Relaxed structures from a DFT study of one Cl2 molecule in fluorosilicate glass (SiOF) with 7% F (modelled as Si36F8O68)

They can include metastable forms, forms that only their symmetry keeps from distorting, and reference structures, such as a clean host or a free molecule. Many lattices were held, and may come from another functional. Learned potentials proposed many of the starting structures, and made any amorphous part.

A cell of the film with one added Cl2 (2 Cl, 8 F, 68 O and 36 Si atoms), relaxed in r2SCAN+rVV10:
114
Lattice="11.5914 -0.0916 -0.1831 -0.0939 12.4355 0.1593 -0.1826 0.161 11.8605" pbc="T T T"
O 5.033 0.045 -0.065
O 2.063 8.601 0.241
O 10.726 0.776 0.299
F 5.946 7.21 0.255
Si 0.849 7.52 0.254
Si 8.914 4.228 0.43
O 1.449 6.04 0.486
O 8.924 11.172 0.567
Si 10.472 11.61 0.6
Si 7.462 10.549 0.727
Si 2.855 5.323 0.77
O 7.786 3.213 0.983
Si 6.218 2.998 1.243
O 7.577 8.999 1.187
O 2.585 3.826 1.303
O 11.426 7.796 1.269
Si 5.502 0.066 1.489
Si 6.609 7.767 1.578
O 9.481 5.102 1.656
O 6.574 11.385 1.81
O 6.05 1.535 1.87
F 3.608 6.159 1.887
O 11.107 11.218 2.025
F 5.703 4.072 2.285
O 7.403 6.566 2.299
F 0.841 2.292 2.459
O 5.45 8.274 2.58
O 4.148 12.235 2.628
Si 2.134 3.174 2.702
Si 8.78 5.942 2.855
Si 11.236 7.694 2.875
O 3.321 2.221 3.216
O 9.767 7.146 3.24
Si 10.737 10.658 3.487
O 11.282 9.144 3.557
Si 3.651 0.713 3.675
O 1.78 4.334 3.744
O 0.774 6.799 3.669
O 9.143 10.85 3.765
Si 5.233 7.901 4.133
O 2.301 0.053 4.212
O 8.563 5.014 4.164
F 5.18 6.333 4.297
Si 0.951 5.454 4.548
O 3.846 8.501 4.672
O 11.105 4.766 4.762
O 6.804 11.713 4.758
O 4.759 0.751 4.854
O -0.122 11.542 4.868
O 6.483 8.492 4.973
Si 8.349 11.348 5.095
Si 9.61 4.433 5.27
O 9.447 2.831 5.362
Cl 5.731 3.336 5.404
Si 1.375 11.628 5.44
O 9.187 0.192 5.567
O 2.007 10.151 5.565
Si 5.517 11.995 5.697
O 1.79 5.81 5.878
Si 3.461 9.528 5.858
O 4.573 10.7 5.867
O 8.294 10.091 6.126
Si 9.589 1.55 6.335
Si 7.41 8.749 6.262
O 8.368 7.486 6.458
Cl 6.022 4.807 6.694
O 9.382 5.11 6.727
O 11.107 1.492 6.898
O 1.397 12.325 6.889
O 2.916 3.784 7.2
O 6.035 12.423 7.162
Si 2.157 5.2 7.317
O 3.421 8.761 7.268
Si 8.952 6.443 7.535
F 6.48 8.911 7.536
O 8.563 1.737 7.554
Si 0.713 0.794 7.825
O 4.325 1.627 7.875
F 0.805 4.942 8.122
O 3.036 6.286 8.129
Si 5.468 0.596 8.341
Si 3.155 2.634 8.325
O 10.198 7.127 8.278
O 1.068 8.009 8.275
Si 2.68 7.853 8.367
O 1.788 1.797 8.484
O 7.814 6.15 8.648
Si 8.033 2.047 9.023
Si 11.301 8.052 8.964
O 10.883 9.626 9.009
O -0.019 12.275 9.123
O 6.607 1.32 9.229
O 7.871 3.621 9.243
O 4.74 11.856 9.421
O 3.607 3.373 9.686
Si 7.348 5.058 9.733
O 3.154 8.303 9.838
O 5.736 5.051 9.85
Si 0.089 10.91 9.965
O 9.084 1.509 10.123
O 1.648 10.474 10.103
F -0.015 2.396 10.384
Si 4.535 4.294 10.627
O -0.082 7.677 10.686
Si 2.659 9.454 10.864
Si 4.989 11.389 10.943
Si 10.273 2.069 11.061
O 8.063 5.354 11.167
O 6.495 10.823 11.164
O 3.59 5.404 11.32
O 11.068 11.028 11.259
O 3.946 10.244 11.386
O 5.195 3.329 11.749
O 9.937 3.505 11.697

A cell of the film with one added Cl2 (2 Cl, 8 F, 68 O and 36 Si atoms), relaxed in r2SCAN+rVV10:
114
Lattice="11.5914 -0.0916 -0.1831 -0.0939 12.4355 0.1593 -0.1826 0.161 11.8605" pbc="T T T"
O 4.907 0.042 0.11
O 10.785 0.724 0.168
F 6.079 7.269 0.176
Si 0.792 7.452 0.203
O 2.025 8.508 0.194
Si 8.911 4.196 0.414
O 1.384 5.96 0.407
Si 10.454 11.577 0.544
O 8.884 11.221 0.618
Si 2.804 5.29 0.746
Si 7.427 10.61 0.87
O 7.792 3.201 1.02
O 11.401 7.731 1.247
Si 6.213 3.037 1.263
O 2.584 3.788 1.291
O 7.545 9.064 1.349
Si 5.463 0.116 1.633
O 9.482 5.12 1.6
Si 6.611 7.766 1.581
O 6.001 1.604 1.933
F 3.492 6.154 1.883
O 11.133 11.22 1.957
O 6.571 11.473 1.956
F 5.706 4.154 2.263
O 7.408 6.559 2.287
F 0.915 2.204 2.476
O 5.35 8.128 2.52
Si 2.149 3.168 2.713
Si 8.784 5.923 2.828
O 4.162 12.293 2.835
Si 11.223 7.687 2.858
O 9.766 7.119 3.246
O 3.376 2.319 3.311
Si 10.748 10.684 3.423
O 11.247 9.155 3.5
O 1.706 4.349 3.692
O 0.768 6.827 3.696
O 9.156 10.921 3.695
Si 3.698 0.834 3.852
O 8.575 4.956 4.111
Si 5.231 7.845 4.103
O 2.329 0.236 4.418
F 5.22 6.296 4.414
Si 0.944 5.468 4.554
O 3.876 8.469 4.689
O 11.102 4.8 4.812
O 6.545 8.499 4.789
O -0.083 11.571 4.78
O 6.84 11.785 4.83
O 4.825 0.871 5.014
Si 8.385 11.356 5.06
Si 9.601 4.412 5.255
O 9.477 2.805 5.356
O 2.033 10.178 5.452
Si 1.369 11.647 5.454
O 9.273 0.149 5.571
Si 3.475 9.559 5.809
O 4.575 10.738 5.774
Si 5.538 12.03 5.761
O 1.84 5.778 5.858
O 8.355 10.035 6.006
Si 7.407 8.74 6.127
Si 9.604 1.525 6.335
O 8.297 7.451 6.421
O 9.29 5.077 6.701
O 11.095 1.493 6.962
O 1.283 12.186 6.968
O 3.029 3.796 7.204
Si 2.263 5.215 7.3
O 3.394 8.858 7.253
F 6.372 8.965 7.31
O 6 12.31 7.28
O 8.504 1.669 7.5
Si 8.924 6.436 7.498
Si 0.698 0.769 7.867
O 4.375 1.624 7.923
O 3.165 6.329 8.05
F 0.943 4.956 8.156
O 10.222 7.114 8.16
Si 3.186 2.628 8.327
O 1.117 7.903 8.27
Si 2.735 7.873 8.338
Si 5.461 0.553 8.437
O 1.818 1.785 8.42
O 7.819 6.157 8.646
Si 11.324 8.009 8.898
O 11.011 9.606 8.884
Si 8.02 2.04 8.975
O 7.801 3.616 9.1
Cl 8.311 10.922 9.091
O -0.013 12.313 9.227
O 6.633 1.277 9.284
O 4.683 11.892 9.573
O 3.579 3.352 9.718
Si 7.315 5.033 9.679
O 5.703 5.036 9.796
O 3.196 8.339 9.81
Cl 8.15 9.072 9.77
O 9.132 1.572 10.037
Si 0.092 10.88 9.957
O 1.656 10.488 10.151
F 0.029 2.481 10.346
Si 4.526 4.29 10.625
O -0.156 7.649 10.64
Si 2.646 9.428 10.877
Si 10.319 2.077 11.001
O 8.039 5.265 11.118
Si 4.896 11.412 11.099
O 10.964 10.89 11.218
O 3.591 5.404 11.328
O 6.396 10.869 11.352
O 3.889 10.221 11.491
O 5.226 3.35 11.743
O 9.943 3.468 11.711

A cell of the film with one added Cl2 (2 Cl, 8 F, 68 O and 36 Si atoms), relaxed in r2SCAN+rVV10:
114
Lattice="11.5914 -0.0916 -0.1831 -0.0939 12.4355 0.1593 -0.1826 0.161 11.8605" pbc="T T T"
O 10.103 3.303 -0.092
O 5.121 0.017 0.038
O 10.725 0.722 0.211
O 2.024 8.613 0.223
F 5.905 7.185 0.281
Si 0.823 7.52 0.253
Si 8.937 4.296 0.402
O 8.95 11.075 0.44
O 1.446 6.043 0.451
Si 10.481 11.551 0.523
Si 2.841 5.307 0.744
Si 7.493 10.49 0.708
O 7.756 3.418 1.05
Cl 2.033 12.277 1.103
O 7.568 8.948 1.203
Si 6.22 3.04 1.274
O 2.553 3.827 1.312
O 11.43 7.786 1.297
Si 5.667 0.069 1.565
O 9.546 5.226 1.568
Si 6.586 7.729 1.601
F 3.611 6.151 1.844
O 6.728 11.379 1.837
O 6.216 1.553 1.863
O 11.039 11.15 1.976
F 5.592 4.033 2.332
O 7.388 6.519 2.295
F 0.865 2.306 2.567
O 5.441 8.217 2.628
Si 2.176 3.18 2.736
Si 8.8 5.948 2.819
O 4.407 12.248 2.808
Si 11.225 7.69 2.901
O 3.394 2.237 3.204
O 9.741 7.171 3.265
Si 10.732 10.652 3.473
O 11.295 9.143 3.581
Si 3.763 0.762 3.739
O 0.731 6.762 3.7
O 1.858 4.348 3.786
O 9.147 10.835 3.799
O 8.6 4.952 4.078
O 2.393 0.048 4.163
Si 5.247 7.914 4.199
F 5.26 6.358 4.479
Si 0.942 5.416 4.569
O 11.117 4.642 4.739
O 3.845 8.501 4.716
O -0.076 11.599 4.777
O 6.809 11.76 4.794
O 4.78 0.847 4.996
O 6.484 8.587 4.993
Si 8.351 11.365 5.114
Si 9.6 4.402 5.24
O 9.332 2.827 5.444
Si 1.408 11.674 5.384
O 9.218 0.197 5.564
O 1.998 10.182 5.56
Si 5.523 12.025 5.744
O 1.719 5.809 5.925
Si 3.45 9.562 5.871
O 4.558 10.736 5.853
O 8.29 10.142 6.18
Si 7.414 8.796 6.289
Si 9.572 1.535 6.381
O 8.385 7.536 6.427
O 9.368 5.155 6.654
O 1.424 12.417 6.813
O 11.113 1.538 6.867
O 2.965 3.807 7.176
O 6.034 12.364 7.237
Si 2.19 5.216 7.337
O 3.394 8.829 7.301
Si 8.941 6.466 7.49
F 6.49 8.913 7.571
O 8.608 1.579 7.665
Si 0.712 0.823 7.778
O 4.24 1.55 7.803
O 3.107 6.313 8.088
F 0.901 4.932 8.229
Si 3.154 2.632 8.281
O 10.191 7.098 8.271
O 1.085 7.94 8.318
Si 5.397 0.58 8.358
Si 2.704 7.86 8.383
O 1.749 1.854 8.475
O 7.766 6.159 8.557
O 10.895 9.601 8.936
Si 7.943 2.043 9.038
Si 11.294 8.023 8.96
O -0.008 12.243 9.027
O 7.877 3.642 9.076
O 6.466 1.433 9.204
O 4.704 11.877 9.497
Si 7.356 5.055 9.649
O 3.656 3.324 9.65
O 5.75 5.008 9.835
F 11.215 2.311 9.935
O 3.185 8.292 9.86
Si 0.106 10.886 9.885
O 1.66 10.438 10.027
O 8.789 1.526 10.31
Si 4.55 4.255 10.618
O -0.143 7.688 10.702
Si 2.65 9.452 10.859
Si 4.976 11.383 11.007
Si 10.124 2.043 11.051
O 8.133 5.339 11.051
Cl 2.056 1.094 11.163
O 6.46 10.751 11.184
O 11.085 10.987 11.18
O 3.571 5.351 11.289
O 3.901 10.263 11.43
O 5.199 3.315 11.768

A cell of the film with one added Cl2 (2 Cl, 8 F, 68 O and 36 Si atoms), relaxed in r2SCAN+rVV10:
114
Lattice="11.5914 -0.0916 -0.1831 -0.0939 12.4355 0.1593 -0.1826 0.161 11.8605" pbc="T T T"
O 5.274 3.189 0.137
O 1.808 8.846 0.157
Si 0.79 7.589 0.262
Si 9.004 4.223 0.369
F 5.636 7.167 0.359
O 10.472 0.667 0.484
O 1.585 6.217 0.545
O 8.9 10.881 0.54
Si 10.394 11.482 0.581
Si 2.841 5.252 0.72
Si 7.399 10.357 0.716
O 7.817 3.254 0.861
O 2.346 3.781 1.177
O 7.417 8.82 1.216
Si 6.321 2.955 1.331
O 11.305 7.741 1.26
Si 5.616 0.041 1.435
O 9.537 5.077 1.625
Si 6.46 7.594 1.639
O 6.322 1.43 1.816
O 6.558 11.248 1.794
F 3.768 5.783 1.897
O 11.137 10.981 1.916
O 7.312 6.327 2.144
F 0.894 2.056 2.416
Si 2.068 3.1 2.609
F 5.938 3.868 2.558
Cl 3.173 10.094 2.557
O 4.229 12.38 2.564
Si 8.713 5.862 2.786
O 5.442 8.011 2.815
Si 11.091 7.621 2.864
Cl 2.423 8.294 2.888
O 3.384 2.32 3.128
O 9.577 7.155 3.179
Si 10.789 10.577 3.436
Si 3.766 0.841 3.649
O 11.193 9.031 3.626
O 1.615 4.209 3.667
O 0.529 6.614 3.659
O 9.215 10.877 3.728
O 8.522 4.95 4.104
O 2.44 0.16 4.217
Si 5.468 7.869 4.416
Si 0.83 5.299 4.544
O 0.03 11.511 4.707
O 4.908 0.868 4.791
F 5.654 6.349 4.817
O 6.912 11.751 4.764
O 11.03 4.6 4.865
O 6.731 8.723 4.943
O 4.139 8.395 5.134
Si 8.466 11.402 5.067
Si 9.491 4.405 5.288
Si 1.491 11.651 5.354
O 9.341 0.237 5.485
O 9.233 2.832 5.465
O 2.161 10.189 5.499
Si 5.623 12.102 5.676
O 1.764 5.672 5.807
O 4.654 10.832 5.91
Si 3.584 9.628 6.014
O 8.498 10.218 6.184
Si 7.563 8.919 6.306
Si 9.631 1.551 6.352
O 8.414 7.598 6.532
O 9.236 5.154 6.694
O 11.191 1.617 6.789
O 1.417 12.345 6.805
O 6.24 0.11 6.975
O 2.991 3.848 7.333
Si 2.182 5.242 7.299
O 3.352 9.056 7.5
F 6.554 9.123 7.516
Si 8.876 6.461 7.56
Si 0.72 0.812 7.727
O 8.705 1.522 7.66
O 4.318 1.606 7.808
O 3.043 6.435 7.969
F 0.855 5.021 8.154
Si 5.506 0.64 8.309
O 0.984 8.008 8.256
Si 3.174 2.6 8.359
O 10.139 7.035 8.358
Si 2.602 7.941 8.389
O 1.789 1.776 8.465
O 7.676 6.146 8.601
O -0.136 12.258 8.917
Si 8.076 2.022 9.035
Si 11.235 8.01 8.986
O 10.793 9.582 9.023
O 7.982 3.623 9.08
O 6.59 1.419 9.219
O 4.83 11.857 9.362
Si 7.385 4.994 9.687
O 3.687 3.163 9.784
Si 0.001 10.946 9.841
O 5.796 4.843 9.943
O 2.981 8.265 9.922
O 1.582 10.561 9.929
O 9.008 1.51 10.242
F 0 2.051 10.578
Si 4.543 4.166 10.711
O -0.132 7.605 10.694
Si 2.521 9.554 10.794
Si 4.996 11.361 10.886
O 8.214 5.322 11.053
O 11.009 11.161 11.128
Si 10.229 1.948 11.197
O 3.522 5.309 11.23
O 6.437 10.657 11.151
O 3.833 10.323 11.28
O 4.958 0.191 11.746
O 10.039 3.453 11.731

A cell of the film with one added Cl2 (2 Cl, 8 F, 68 O and 36 Si atoms), relaxed in r2SCAN+rVV10:
114
Lattice="11.5914 -0.0916 -0.1831 -0.0939 12.4355 0.1593 -0.1826 0.161 11.8605" pbc="T T T"
O 10.748 0.761 0.186
Si 8.831 4.202 0.237
O 1.871 8.811 0.233
Si 3.047 5.319 0.294
O 1.688 6.152 0.316
Si 0.862 7.535 0.272
O 8.771 11.367 0.466
Si 10.361 11.607 0.451
F 4.287 6.193 0.738
Si 7.421 10.579 0.799
O 7.778 3.156 0.872
Si 6.222 3.009 1.226
O 2.877 4.057 1.274
O 11.47 7.556 1.35
Si 5.434 0.082 1.433
O 9.264 5.234 1.391
F 5.413 8.344 1.489
O 7.784 9.151 1.49
O 6.015 1.536 1.8
O 10.991 11.046 1.82
O 6.484 11.401 1.848
F 1.152 2.241 1.886
O 7.234 6.632 2.27
Si 6.764 8.172 2.283
F 5.839 4.05 2.353
Si 2.232 3.236 2.486
O 4.051 12.323 2.555
Si 8.62 5.92 2.706
Cl 2.929 7.95 2.745
Si 11.143 7.565 2.93
O 3.391 2.357 3.182
O 9.626 7.081 3.187
Si 10.701 10.579 3.334
O 1.496 4.198 3.525
Cl 3.78 6.345 3.525
O 11.207 9.06 3.507
Si 3.713 0.844 3.647
O 9.13 10.798 3.703
O 6.543 8.619 3.821
O 8.445 4.877 3.934
O 0.545 6.664 3.907
O 2.375 0.243 4.289
Si 0.77 5.201 4.546
O -0.049 11.554 4.566
O 4.938 0.851 4.709
O 10.933 4.473 4.711
O 6.786 11.516 4.754
Si 8.391 11.446 4.994
O 9.097 0.467 5.128
Si 9.399 4.465 5.189
Si 5.844 8.244 5.222
O 4.267 8.539 5.208
O 2.082 10.129 5.232
Si 1.4 11.605 5.252
F 6.133 6.719 5.543
O 9.077 2.972 5.668
Si 5.546 12.053 5.65
O 1.661 5.352 5.874
Si 3.441 9.684 5.986
O 4.373 11 6
Si 9.517 1.542 6.249
O 8.69 10.532 6.304
O 9.209 5.469 6.429
O 6.427 9.152 6.424
O 11.098 1.443 6.607
O 8.652 7.97 6.822
O 1.261 12.08 6.784
Si 7.898 9.361 7.055
O 6.185 12.453 7.08
O 3.061 3.762 7.443
Si 2.176 5.112 7.368
O 3.083 9.083 7.438
Si 0.591 0.659 7.623
O 8.71 1.282 7.619
O 4.225 1.351 7.615
Si 8.861 6.551 7.551
O 2.997 6.421 7.862
Si 5.488 0.542 8.228
O 1.695 1.641 8.28
Si 3.134 2.358 8.258
F 0.918 4.896 8.317
O 0.86 7.845 8.252
Si 2.476 7.887 8.336
O 7.556 6.113 8.414
O 10.076 6.808 8.575
F 7.728 9.715 8.583
O 7.984 3.58 8.714
O 11.338 12.096 8.716
Si 8.028 1.975 8.888
O 10.691 9.478 8.907
Si 11.151 7.91 9.023
O 6.512 1.454 9.086
Si 7.258 4.862 9.391
O 4.911 11.774 9.351
O 5.663 4.596 9.515
O 3.741 2.663 9.726
Si -0.131 10.839 9.779
O 2.884 8.215 9.87
O 1.445 10.454 9.929
F 11.402 2.272 9.982
O 8.878 1.608 10.207
Si 4.487 3.92 10.406
O 3.29 4.981 10.681
O 7.936 5.114 10.849
O -0.162 7.7 10.764
Si 2.462 9.506 10.773
Si 4.971 11.318 10.897
Si 10.205 2.081 10.998
O 10.833 11.002 11.057
O 3.769 10.302 11.199
O 6.379 10.607 11.283
O 4.853 0.165 11.723
O 9.961 3.529 11.663
O 5.135 3.434 11.795

A cell of the film with one added Cl2 (2 Cl, 8 F, 68 O and 36 Si atoms), relaxed in r2SCAN+rVV10:
114
Lattice="11.8931 -0.1358 -0.2051 -0.1372 11.8298 0.1637 -0.206 0.1629 12.0272" pbc="T T T"
F 10.101 0.504 0.012
O 5.904 3.273 0.105
O 11.139 3.744 0.154
Si 0.692 3.227 0.646
F 3.027 11.638 0.713
O 0.544 1.625 0.786
O 7.14 8.015 0.887
O 6.105 5.607 1.296
O 2.329 7.07 1.349
Si 5.572 4.087 1.456
O 3.977 4.066 1.764
O 1.303 3.89 1.966
Si 6.557 6.994 1.984
Si 3.239 11.377 2.253
O 4.203 10.092 2.419
O 5.252 7.665 2.649
O 4.051 0.877 2.726
O 6.357 3.378 2.676
F 9.851 2.149 2.822
Si 2.689 4.109 2.758
Si 2.057 6.984 2.936
O 1.82 11.067 2.932
O 11.592 0.318 3.052
O 7.689 6.713 3.109
O 0.478 7.166 3.222
Si 4.356 8.787 3.368
O 11.573 9.53 3.355
O 2.597 5.554 3.474
O 2.898 8.16 3.679
Si 0.488 11.03 3.832
Si 10.556 1.219 3.886
O 2.776 2.923 3.852
Si 11.529 8.036 3.966
Si 3.774 1.679 4.115
O 9.999 7.556 4.08
Si 6.485 2.966 4.217
O 7.629 1.871 4.436
Si 8.442 7.325 4.408
O 9.521 0.22 4.646
O 5.12 2.292 4.743
O 7.718 8.708 4.811
O 5.075 9.21 4.752
O 6.856 11.148 4.846
O 11.286 2.158 4.958
Si 8.004 0.488 5.147
O 6.832 4.263 5.104
O 3.187 0.624 5.157
Si 6.516 9.645 5.314
O 0.821 11.171 5.418
O 0.406 8.2 5.587
F 9.376 3.983 5.654
O 8.308 6.328 5.677
Si 8.055 4.78 6.016
Si 1.983 0.228 6.152
O 0.672 4.119 6.53
Si 0.102 2.605 6.571
O 1.32 1.564 6.748
O 7.889 0.604 6.752
F 6.425 9.579 6.893
Si 0.258 8.095 7.179
O 10.762 8.709 7.366
O 2.732 5.516 7.51
O 0.245 6.529 7.545
O 2.439 11.192 7.516
Cl 4.585 1.846 7.634
O 10.993 2.307 7.618
O 7.757 4.472 7.559
Si 1.135 5.189 7.637
F 11.272 11.197 7.794
O 1.487 8.783 7.977
O 5.241 4.836 8.184
O 8.867 10.416 8.217
Si 10.401 9.953 8.316
Si 8.082 11.841 8.375
Si 3.905 5.611 8.633
Si 2.283 10.052 8.62
F 9.369 6.851 8.707
Si 6.718 4.6 8.786
O 4.317 7.137 8.9
O 9.143 1.069 8.997
Si 10.419 2.05 9.088
O 0.897 4.548 9.112
O 3.756 9.625 9.105
O 6.754 11.637 9.269
Cl 3.736 1.761 9.424
O 6.757 3.276 9.709
O 7.17 5.877 9.688
O 9.956 3.449 9.76
O 10.846 9.658 9.836
O 1.461 10.558 9.919
O 3.329 4.976 10.021
Si 8.558 6.631 10.046
Si 4.262 8.352 9.953
O 11.476 1.32 10.091
Si 1.77 4.842 10.442
O 5.708 8.595 10.587
O 8.271 8.073 10.687
Si 0.298 10.053 10.918
Si 6.488 11.633 10.867
O 9.444 5.708 11.026
O 1.273 6.236 11.099
F 4.96 11.321 11.132
Si 9.667 4.115 11.212
O 3.224 8.026 11.152
Si 6.931 2.84 11.266
O 6.954 1.229 11.365
Si 7.05 8.819 11.442
O 1.538 3.64 11.469
O 7.326 10.415 11.544
Si 11.418 0.702 11.593
O 0.724 8.714 11.698
O 8.326 3.45 11.833
Si 1.84 7.559 11.83
O -0.019 11.183 12.021

A cell of the film with one added Cl2 (2 Cl, 8 F, 68 O and 36 Si atoms), relaxed in r2SCAN+rVV10:
114
Lattice="11.8931 -0.1358 -0.2051 -0.1372 11.8298 0.1637 -0.206 0.1629 12.0272" pbc="T T T"
F 10.112 0.536 -0.005
O 5.876 3.307 0.008
O 11.072 3.772 0.234
F 3.35 0.002 0.638
Si 0.642 3.266 0.683
O 7.172 7.939 0.733
O 0.517 1.662 0.86
O 6.106 5.587 1.322
O 2.317 7.059 1.312
Si 5.588 4.054 1.411
O 4.001 4.003 1.766
Si 6.602 7.004 1.914
O 1.305 3.971 1.955
Cl 9.081 10.18 2.142
Cl 7.259 10.941 2.269
Si 3.353 11.487 2.331
O 4.263 10.164 2.471
O 6.424 3.276 2.554
O 5.325 7.742 2.566
Si 2.704 4.109 2.744
O 4.201 0.913 2.901
F 9.78 2.072 2.865
Si 2.12 6.987 2.911
O 1.894 11.22 2.936
O 7.753 6.776 3.033
O 11.586 0.296 3.106
O 0.552 7.152 3.262
O 2.688 5.566 3.446
Si 4.431 8.814 3.353
O -0.15 9.68 3.538
O 2.966 8.177 3.619
O 2.698 2.904 3.825
Si 10.502 1.149 3.925
Si 0.582 11.081 3.85
O 10.061 7.614 4.01
Si 11.603 8.058 3.959
Si 6.537 2.959 4.123
Si 3.818 1.802 4.213
Si 8.508 7.359 4.345
O 7.463 1.683 4.375
O 9.46 0.145 4.668
O 5.089 2.624 4.742
O 7.775 8.721 4.798
O 5.127 9.161 4.768
O 7.116 4.244 4.885
O 11.204 2.092 5.01
Si 7.987 0.467 5.268
O 3.317 0.798 5.351
O 6.831 11.057 5.389
O 0.967 11.229 5.421
Si 6.537 9.486 5.471
O 8.401 6.347 5.608
O 0.398 8.249 5.615
F 9.553 4.049 5.773
Si 8.17 4.797 5.954
Si 2.046 0.315 6.216
O 0.553 4.135 6.51
Si 0.037 2.603 6.594
O 8.08 0.897 6.823
O 1.302 1.621 6.779
F 6.402 9.046 6.985
Si 0.222 8.127 7.202
O 7.686 4.473 7.446
O 10.713 8.714 7.403
O 2.674 5.434 7.467
Si 1.066 5.182 7.615
O 0.236 6.56 7.553
O 2.457 11.277 7.601
O 10.964 2.284 7.665
F 11.316 11.201 7.747
O 1.43 8.853 7.989
O 5.174 4.724 8.15
Si 8.278 0.136 8.229
O 8.879 10.522 8.161
Si 10.397 10.008 8.306
Si 3.844 5.514 8.594
Si 2.275 10.081 8.64
Si 6.682 4.554 8.704
F 9.41 6.676 8.667
O 4.238 7.045 8.857
O 3.742 9.566 9.039
O 0.819 4.541 9.088
O 6.737 11.732 9.15
O 9.187 1.071 9.166
Si 10.456 2.071 9.163
O 6.772 3.231 9.63
O 7.133 5.836 9.6
O 9.998 3.485 9.803
O 10.839 9.761 9.838
Si 4.213 8.281 9.884
O 3.26 4.878 9.979
Si 8.527 6.575 9.975
O 1.494 10.57 9.971
O 11.548 1.357 10.139
Si 1.698 4.823 10.417
O 8.25 8.066 10.503
O 5.665 8.497 10.498
Si 6.416 11.637 10.735
Si 0.296 10.085 10.936
F 4.872 11.352 10.912
O 9.34 5.701 11.061
O 1.236 6.237 11.057
O 3.177 8.015 11.1
Si 6.899 2.814 11.202
O 6.869 1.202 11.31
Si 9.626 4.117 11.251
Si 7.025 8.773 11.297
O 7.24 10.38 11.351
O 1.436 3.648 11.46
Si 11.444 0.728 11.634
O 0.68 8.712 11.685
O 8.29 3.39 11.806
Si 1.802 7.555 11.798
O 0.008 11.205 12.064

A cell of the film with one added Cl2 (2 Cl, 8 F, 68 O and 36 Si atoms), relaxed in r2SCAN+rVV10:
114
Lattice="11.8931 -0.1358 -0.2051 -0.1372 11.8298 0.1637 -0.206 0.1629 12.0272" pbc="T T T"
F 10.088 0.397 -0.039
O 5.874 3.31 0.014
O 11.085 3.8 0.178
Si 0.625 3.249 0.673
O 0.439 1.653 0.826
O 7.072 7.945 0.79
F 3.177 11.785 0.828
Cl 9.902 9.094 1.067
O 2.341 7.058 1.315
Si 5.562 4.05 1.414
O 6.104 5.572 1.351
O 3.97 4.019 1.744
O 1.277 3.909 1.976
Si 6.572 6.982 1.973
Cl 8.835 10.203 2.306
Si 3.372 11.442 2.351
O 4.286 10.115 2.458
O 6.377 3.266 2.566
Si 2.685 4.096 2.743
O 5.292 7.669 2.669
F 9.887 2.11 2.813
O 4.212 0.883 2.9
Si 2.087 6.982 2.907
O 1.942 11.16 3.017
O 11.656 0.301 3.099
O 7.749 6.776 3.071
O 0.508 7.167 3.206
O 2.634 5.554 3.444
Si 4.395 8.787 3.384
O 2.923 8.168 3.641
O -0.128 9.685 3.665
O 2.751 2.906 3.835
Si 10.591 1.198 3.894
Si 0.615 11.078 3.915
O 10.035 7.653 4.044
Si 11.592 8.037 3.978
Si 6.535 2.983 4.134
Si 3.841 1.771 4.213
O 7.593 1.812 4.38
Si 8.499 7.338 4.396
O 9.539 0.216 4.653
O 5.136 2.529 4.776
O 5.082 9.184 4.794
O 7.015 4.313 4.895
O 7.708 8.634 4.933
O 6.906 11.091 4.86
O 11.308 2.142 4.965
Si 8.016 0.473 5.139
O 3.318 0.786 5.353
Si 6.521 9.61 5.371
O 0.955 11.266 5.493
O 8.477 6.288 5.631
O 0.416 8.087 5.62
F 9.459 3.907 5.702
Si 8.145 4.755 5.947
Si 2.059 0.355 6.258
O 0.537 4.194 6.528
Si 0.068 2.645 6.587
O 7.912 0.641 6.736
O 1.344 1.683 6.812
F 6.398 9.606 6.948
Si 0.255 8.114 7.209
O 10.759 8.741 7.375
O 7.694 4.43 7.45
O 2.679 5.434 7.492
O 10.952 2.299 7.619
O 2.488 11.334 7.646
Si 1.073 5.193 7.665
O 0.259 6.581 7.694
F 11.303 11.23 7.788
O 1.481 8.886 7.915
O 5.178 4.706 8.141
Si 8.222 0.046 8.199
O 8.889 10.461 8.216
Si 10.421 9.998 8.319
Si 3.858 5.503 8.607
Si 2.316 10.085 8.621
Si 6.684 4.54 8.702
F 9.369 6.778 8.67
O 4.268 7.03 8.862
O 9.114 1.1 9.022
O 3.778 9.555 9.01
Si 10.401 2.069 9.101
O 0.846 4.496 9.116
O 6.728 11.664 9.201
O 6.765 3.229 9.643
O 7.123 5.841 9.576
O 9.956 3.479 9.763
O 10.876 9.721 9.841
Si 4.217 8.275 9.877
O 3.284 4.871 9.999
Si 8.496 6.603 9.977
O 1.536 10.519 9.966
O 11.462 1.336 10.098
Si 1.724 4.794 10.442
O 5.653 8.506 10.514
O 8.201 8.065 10.566
Si 6.389 11.633 10.782
Si 0.334 10.065 10.932
F 4.834 11.392 10.931
O 9.332 5.706 11.026
O 1.25 6.208 11.078
O 3.162 8.011 11.075
Si 6.899 2.815 11.213
Si 9.62 4.123 11.215
O 6.869 1.205 11.331
Si 6.98 8.778 11.363
O 1.47 3.619 11.488
O 7.17 10.386 11.467
Si 11.412 0.699 11.591
O 0.68 8.693 11.704
O 8.297 3.394 11.803
Si 1.808 7.538 11.802
O 0.081 11.226 12.019
